Relaxed structures: amorphous Si54Zn34P12 oxide

A learned potential made each cell by melting and quenching, and DFT then relaxed it at 0 K.

A cell of the glass, with its volume free (O63P4Si20Zn13), relaxed in r2SCAN+rVV10:
100
Lattice="10.9633 0 0 0 10.9633 0 0 0 10.9633" pbc="T T T"
Si 0.545 7.554 0.102
Si 5.276 8.735 0.138
O 10.666 2.41 0.236
O 9.003 4.499 0.187
Si 2.671 9.82 0.427
O 1.407 8.816 0.621
O 6.033 3.186 0.906
O 3.919 5.026 0.895
Si 9.802 3.467 1.125
O 6.523 8.258 1.066
O 3.981 9.065 1.069
O 9.245 9.694 1.191
O 2.358 0.207 1.305
Si 7.263 2.212 1.266
O 6.496 5.612 1.367
O 10.758 6.938 1.396
Si 5.29 4.517 1.506
O 6.701 0.917 2.046
O 8.598 2.814 2.013
O 10.886 4.283 1.969
Si 6.8 7.019 2.07
O 8.349 7.014 2.536
O 0.136 0.095 2.707
Si 9.823 10.07 2.681
Si 1.744 0.365 2.802
Si 9.932 7.175 2.76
O 5.022 4.186 3.097
O 5.73 7.156 3.296
O 2.129 1.812 3.399
Zn 3.236 3.53 3.408
O 10.235 8.645 3.365
Si 7.197 0.549 3.535
Si 0.342 4.599 3.492
O 8.609 10.712 3.497
O 2.408 10.143 3.727
O 1.883 4.779 3.759
O 10.484 6.077 3.886
Zn 5.485 8.825 4.14
O 7.427 1.98 4.264
O 10.56 3.436 4.323
O 6.098 10.627 4.307
Zn 5.654 5.479 4.392
O 3.998 2.564 5.253
O 7.34 5.882 5.305
Si 2.692 9.757 5.275
Zn 2.173 1.823 5.368
O 7.132 8.405 5.396
O 4.116 9.017 5.502
O 1.533 8.653 5.744
Si 7.716 2.109 5.849
Si 10.491 3.251 5.94
Zn 10.248 6.279 5.933
O 4.782 4.819 6.013
Zn 6.93 10.208 6.137
O 2.498 0.092 6.227
P 4.853 3.341 6.247
P 7.293 7.105 6.195
O 0.475 1.977 6.299
O 8.902 3.114 6.268
O 6.295 2.822 6.362
O 8.044 0.681 6.452
O 0.07 4.648 6.538
O 8.715 7.191 6.855
O 6.136 7.064 7.226
P 1.362 8.386 7.295
O 0.445 7.141 7.395
Zn 4.555 8.525 7.426
Zn 0.941 0.433 7.47
O 4.291 2.978 7.672
O 6.065 9.706 7.83
O 2.73 8.085 7.888
O 0.596 9.556 7.888
O 2.23 4.146 8.436
Zn 0.778 5.32 8.371
Zn 9.31 7.253 8.698
O 6.821 1.03 8.765
O 9.478 1.819 8.86
P 3.619 3.801 8.866
O 9.9 5.34 8.886
Zn 5.924 6.284 9.035
O 1.117 1.54 9.082
O 7.647 3.653 9.059
O 4.423 5.074 9.102
Si 6.721 10.406 9.13
Si 7.933 2.071 9.307
O 8.21 9.765 9.549
O 7.71 6.273 9.603
Si 8.564 4.893 9.661
Zn 2.861 1.185 9.898
Si 10.697 1.467 9.889
O 2.962 10.31 9.905
O 3.717 2.818 10.01
O 4.811 7.585 10.04
O 1.423 6.526 10.206
O 10.217 8.235 10.17
O 10.527 10.879 10.312
O 5.783 10.108 10.402
Zn 3.329 6.239 10.541
Si 9.489 9.701 10.56
O 7.929 1.664 10.868

A cell of the glass, with its volume free (O62P4Si20Zn12), relaxed in r2SCAN+rVV10:
98
Lattice="10.9961 0 0 0 10.9961 0 0 0 10.9961" pbc="T T T"
O 10.495 5.365 0.083
Si 4.839 5.259 0.205
Si 8.964 8.906 0.22
O 3.388 4.534 0.295
O 6.012 4.151 0.482
O 8.076 2.317 0.708
O 1.309 7.107 0.815
O 8.777 10.432 0.789
O 4.926 6.57 1.181
O 8.498 7.665 1.174
Si 7.3 3.614 1.31
Zn 5.431 0.012 1.385
Si 1.302 1.274 1.425
Si 0.394 5.864 1.352
Si 4.648 8.151 1.359
O 2.492 2.345 1.621
Si 2.719 3.943 1.625
O 8.225 4.918 1.572
O 1.944 10.784 1.597
Zn 9.165 0.948 1.887
O 1.28 4.636 1.897
O 5.913 9.006 1.916
Si 8.714 6.369 2.14
O 3.343 8.547 2.271
O 0.002 1.5 2.394
O 10.31 6.307 2.46
O 6.858 0.52 2.697
Si 2.829 10.03 2.748
O 6.648 3.064 2.75
O 3.793 4.297 2.757
O 4.222 10.903 2.974
O 7.896 6.584 3.496
P 7.089 1.805 3.575
Zn 6.002 9.803 3.603
O 8.626 1.878 3.661
Zn 10.411 2.75 3.712
O 1.942 9.938 4.071
Si 3.502 3.945 4.315
O 3.123 2.428 4.528
O 10.639 4.293 4.587
Zn 4.393 1.118 4.771
O 6.262 1.714 4.818
O 2.275 4.906 4.754
O 4.818 4.459 5.07
Si 7.766 6.791 5.082
O 8.212 8.371 5.284
O 6.189 6.675 5.431
O 6.176 9.777 5.437
Si 0.894 4.566 5.541
Si 2.056 10.228 5.686
O 8.523 10.818 5.657
O 3.585 10.778 5.92
O 1.02 0.486 5.964
O 8.658 5.879 6.029
P 7.679 9.676 5.959
Si 5.238 5.56 6.139
O 1.122 3.197 6.419
O 0.808 5.919 6.448
O 1.771 8.902 6.511
Zn 2.322 7.133 6.599
Si 0.618 1.739 6.874
O 4.055 6.387 6.885
O 9.957 1.846 7.004
Zn 4.957 10.024 7.029
Zn 10.188 6.667 7.065
O 6.049 4.742 7.28
O 7.313 9.352 7.449
Zn 7.988 5.038 7.733
O 7.938 3.046 8.007
O 9.606 8.168 7.975
O 5.521 0.536 8.127
P 8.995 2.01 8.23
O 1.186 1.533 8.381
O 7.199 6.936 8.407
Zn 5.263 7.073 8.448
O 4.261 8.772 8.357
O 9.829 5.187 8.472
Si 8.111 8.274 8.461
O 8.459 0.673 8.691
Zn 5.204 3.869 8.685
O 0.846 6.661 9.301
P 4.857 0.921 9.408
O 9.935 2.489 9.406
O 4.419 2.369 9.459
Si 0.007 5.245 9.532
Si 0.561 2.383 9.6
O 1.024 3.94 9.568
O 4.944 5.601 9.642
O 3.597 0.009 9.689
Si 3.514 9.346 9.67
O 1.987 8.926 9.903
O 7.962 8.945 9.941
Si 0.88 7.867 10.413
Zn 7.83 0.686 10.47
O 5.815 0.62 10.633
O 10.5 8.647 10.745
O 0.78 1.5 10.915
O 4.411 8.813 10.896

A cell of the glass, with its volume free (O63P4Si20Zn13), relaxed in r2SCAN+rVV10:
100
Lattice="11.3286 0 0 0 11.3286 0 0 0 11.3286" pbc="T T T"
Si 5.637 5.425 0.075
O 3.104 0.819 0.351
O 1.57 5.439 0.53
Si 2.856 2.372 0.768
O 6.792 9.378 0.832
O 7.722 2.74 0.878
Si 4.206 11.111 0.903
Si 10.056 8.347 1.216
O 10.892 6.979 1.33
O 4.171 2.945 1.513
Si 10.292 11.146 1.518
O 3.472 9.868 1.614
O 1.526 2.478 1.681
O 5.956 5.346 1.664
Si 1.051 6.429 1.675
O 10.933 9.636 1.682
Zn 6.185 2.165 1.835
O 4.635 7.527 1.836
O 2.004 7.715 1.787
O 5.268 0.422 1.933
O 8.701 10.943 1.923
Si 7.735 9.655 2.173
O 8.753 8.348 2.263
Si 3.355 8.416 2.312
O 10.974 0.838 2.544
Si 5.277 6.349 2.752
Si 0.614 2.057 2.953
O 1.066 5.543 3.024
Zn 4.28 3.63 3.279
O 6.764 9.874 3.42
O 11.063 3.304 3.453
O 4.097 5.504 3.52
O 6.158 2.915 3.622
O 9.814 5.662 3.648
O 6.325 6.927 3.811
Zn 5.121 10.895 3.765
Si 11.16 4.855 3.895
O 3.434 8.405 3.918
O 1.607 1.601 4.127
Zn 9.364 7.249 4.431
O 3.385 11.005 4.564
Zn 2.921 6.552 4.693
O 4.051 2.251 4.754
Si 2.868 1.14 5.01
Si 5.774 2.193 5.042
O 6.168 0.629 5.102
Zn 7.6 10.482 5.127
O 1.282 7.454 5.163
O 8.082 8.413 5.151
Si 6.793 7.463 5.279
O 0.39 4.998 5.436
Zn 2.463 9.301 5.377
O 5.65 8.343 6.035
O 9.013 11.136 6.034
O 7.129 6.116 6.142
Si 0.357 6.509 6.089
O 6.007 3.137 6.303
Zn 5.579 4.908 6.29
O 4.133 6.203 6.281
O 10.16 6.977 6.295
O 2.474 1.164 6.572
O 1.223 10.116 6.589
O 11.209 1.079 6.848
Si 4.551 7.612 7.025
Si 1.248 0.295 7.198
Si 9.707 0.532 7.228
O 3.356 8.644 7.207
Zn 8.75 6.057 7.261
O 1.111 6.49 7.521
O 8.913 1.955 7.624
O 9.253 4.394 8.077
Zn 1.908 9.361 8.35
O 5.334 7.137 8.382
P 9.37 3.023 8.649
O 9.939 11.03 8.601
O 1.478 0.024 8.803
O 8.023 6.995 8.863
P 1.031 6.56 9.052
O 10.687 2.675 9.294
O 2.128 5.482 9.359
Si 6.567 7.43 9.372
O 1.469 7.932 9.527
O 11.032 6.132 9.573
Zn 11.313 0.876 9.718
O 6.511 9.049 9.674
O 8.231 2.847 9.777
Zn 9.287 10.255 10.174
Zn 9.318 6.519 10.302
O 7.513 11.133 10.506
O 6.366 4.148 10.68
O 2.567 3.252 10.756
Si 2.596 4.865 10.776
O 6.294 6.766 10.813
P 6.504 10.088 10.809
O 5.041 10.59 10.889
P 7.839 3.684 11.045
O 9.474 8.462 11.028
O 4.084 5.395 11.052
O 8.725 4.883 11.212
O 10.424 0.204 11.298

A cell of the glass, with its volume free (O65P6Si19Zn12), relaxed in r2SCAN+rVV10:
102
Lattice="11.4884 0 0 0 11.4884 0 0 0 11.4884" pbc="T T T"
O 8.363 4.651 0.06
Si 7.43 8.77 0.067
O 11.071 6.664 0.272
Zn 6.374 4.308 0.531
O 10.311 0.068 0.683
O 4.391 6.888 0.686
O 10.064 2.71 0.751
O 1.467 4.379 0.9
O 8.409 7.839 0.987
O 6.404 9.628 0.987
O 2.097 8.249 1.174
Si 9.952 1.34 1.613
Zn 0.435 7.45 1.74
O 3.947 10.197 1.728
O 5.913 0.631 1.755
Si 5.524 10.555 1.932
O 6.852 3.23 1.965
O 8.477 1.165 2.244
Si 4.48 6.454 2.26
Si 3.029 8.977 2.301
Si 6.944 1.701 2.445
Si 1.845 4.665 2.466
O 5.92 5.817 2.511
O 3.275 5.347 2.579
O 11.097 1.529 2.754
Zn 9.075 7.807 2.806
O 0.609 5.672 2.944
O 3.968 7.831 3.01
O 10.942 8.565 3.005
O 1.673 3.256 3.248
O 9.374 5.834 3.245
Zn 7.406 4.919 3.29
O 1.936 9.633 3.322
O 5.819 10.125 3.479
O 7.477 8.22 3.735
Si 0.32 2.529 3.793
Si 10.75 5.343 3.927
O 6.495 1.701 4.022
Si 0.503 9.313 3.985
O 10.822 3.747 4.213
P 7.006 9.536 4.293
O 8.107 10.556 4.409
O 11.381 10.706 4.569
O 7.721 3.771 4.757
O 0.774 1.524 5.036
P 6.771 2.68 5.238
O 0.849 8.341 5.222
O 11.105 6.166 5.284
P 11.288 0.406 5.547
O 9.938 0.987 5.624
O 5.437 3.269 5.716
O 6.306 9.307 5.661
Zn 8.233 0.162 6.025
P 0.392 7.204 6.178
O 7.324 1.793 6.336
O 1.662 6.663 6.753
O 0.314 11.342 6.896
O 10.885 7.774 7.138
Si 7.05 9.084 7.119
O 7.545 7.58 7.258
O 8.267 10.189 7.307
Zn 5.296 3.135 7.569
Zn 9.215 7.456 7.966
O 0.427 4.622 8.095
O 6.006 9.651 8.218
O 11.439 2.004 8.281
Si 0.382 0.471 8.433
Zn 1.505 6.084 8.598
O 6.897 3.312 8.72
O 3.956 2.667 8.773
O 1.905 0.217 8.872
Si 0.023 3.441 9.021
O 6.719 0.816 9.088
Zn 4.588 9.037 9.11
Zn 7.627 10.661 9.156
O 10.878 11.244 9.511
P 6.907 2.171 9.686
O 9.769 7.241 9.735
O 4.128 7.282 9.672
O 1.012 7.653 9.676
O 10.128 3.739 9.805
O 3.194 9.758 10.16
Si 4.16 2.26 10.281
O 1.138 3.156 10.268
O 2.374 5.364 10.275
Si 2.533 11.209 10.3
Si 11.116 7.719 10.498
O 8.171 2.176 10.594
O 5.602 5.168 10.604
O 8.251 9.732 10.599
O 3.657 0.795 10.728
Si 5.205 6.689 10.749
O 6.491 7.709 10.716
O 5.746 2.373 10.765
Zn 2.593 7.925 10.802
P 2.104 4.103 11.009
Si 9.203 3.38 11.054
Si 11.199 10.785 11.066
O 11.025 9.197 11.194
O 3.376 3.286 11.333
O 1.277 11.176 11.341
Zn 9.07 6.368 11.41

A cell of the glass, with its volume free (O63P4Si20Zn13), relaxed in r2SCAN+rVV10:
100
Lattice="11.1938 0 0 0 11.1938 0 0 0 11.1938" pbc="T T T"
O 7.062 6.166 0.034
P 2.888 2.769 0.051
O 9.166 3.721 0.128
Zn 3.942 8.264 0.067
O 6.33 2.633 0.206
Zn 7.179 4.306 0.333
O 1.923 7.071 0.31
O 0.063 5.431 0.429
O 3.799 1.591 0.523
Si 9.388 2.188 0.473
O 6.732 11.088 0.583
O 2.773 9.795 0.735
O 10.749 9.959 0.874
Si 6.745 1.422 1.138
O 10.733 1.689 1.222
O 2.393 3.443 1.324
Zn 9.749 4.947 1.586
O 8.303 1.711 1.653
Zn 0.694 2.959 1.948
O 4.112 7.488 1.896
Zn 9.855 11.15 1.924
O 7.914 4.93 2.212
Zn 2.236 7.036 2.28
Si 2.422 9.974 2.293
Zn 4.172 1.778 2.512
O 6.248 8.945 2.467
O 1.913 0.313 2.551
O 6.004 1.391 2.602
O 1.37 8.851 2.8
Si 4.785 8.461 3.021
O 10.841 4.192 3.09
O 8.379 10.753 3.089
O 3.82 9.778 3.16
Si 7.483 9.429 3.416
O 8.499 8.175 3.568
Zn 7.513 1.24 3.802
Si 7.575 4.904 3.767
Si 1.956 1.084 4.011
O 0.619 2.05 3.973
O 1.582 6.566 4.039
O 3.269 1.964 4.093
O 6.085 5.361 4.174
O 7.74 3.341 4.327
Zn 0.467 8.211 4.294
O 4.841 7.645 4.432
Si 0.04 3.509 4.516
O 8.675 5.762 4.611
O 6.702 9.846 4.787
Si 8.861 7.351 4.949
O 3.629 5.332 5.022
Si 5.023 6.162 5.102
O 1.742 11.082 5.071
O 1.23 4.258 5.288
Si 2.067 5.629 5.265
O 10.333 7.722 5.417
O 10.053 3.259 5.57
O 8.242 1.388 5.694
Si 8.467 3.075 5.801
O 10.446 11.064 5.777
O 7.68 7.724 6.006
Si 6.976 9.188 6.273
Si 0.777 11.17 6.379
Si 9.071 0.216 6.537
O 5.404 6.242 6.668
O 1.818 6.339 6.737
O 8.212 10.106 6.782
O 7.832 3.838 6.999
O 0.966 1.33 7.164
O 5.71 9.205 7.201
O 1.122 9.787 7.189
Zn 6.838 5.267 7.673
O 9.324 0.826 8.001
Zn 5.077 7.671 8.003
O 3.601 3.084 8.162
Si 2.175 6.562 8.284
Zn 2.287 1.673 8.398
O 2.757 8.109 8.459
Si 1.968 9.619 8.557
O 3.353 5.529 8.723
O 7.232 6.88 8.789
O 2.865 10.93 8.843
P 4.134 4.188 9.017
O 5.592 4.452 9.004
Si 8.834 0.072 9.343
O 0.94 6.298 9.341
O 7.267 10.853 9.303
O 9.666 9.906 9.631
O 1.002 9.435 9.821
O 5.113 7.251 9.983
P 6.673 7.157 10.178
O 1.867 2.24 10.281
O 4.913 9.866 10.359
O 9.099 1.164 10.477
Si 6.476 10.103 10.503
O 3.759 3.903 10.556
Si 10.804 9.333 10.631
O 7.141 8.585 10.68
Zn 3.469 11.109 10.687
O 10.681 7.673 10.808
P 0.612 6.603 10.865
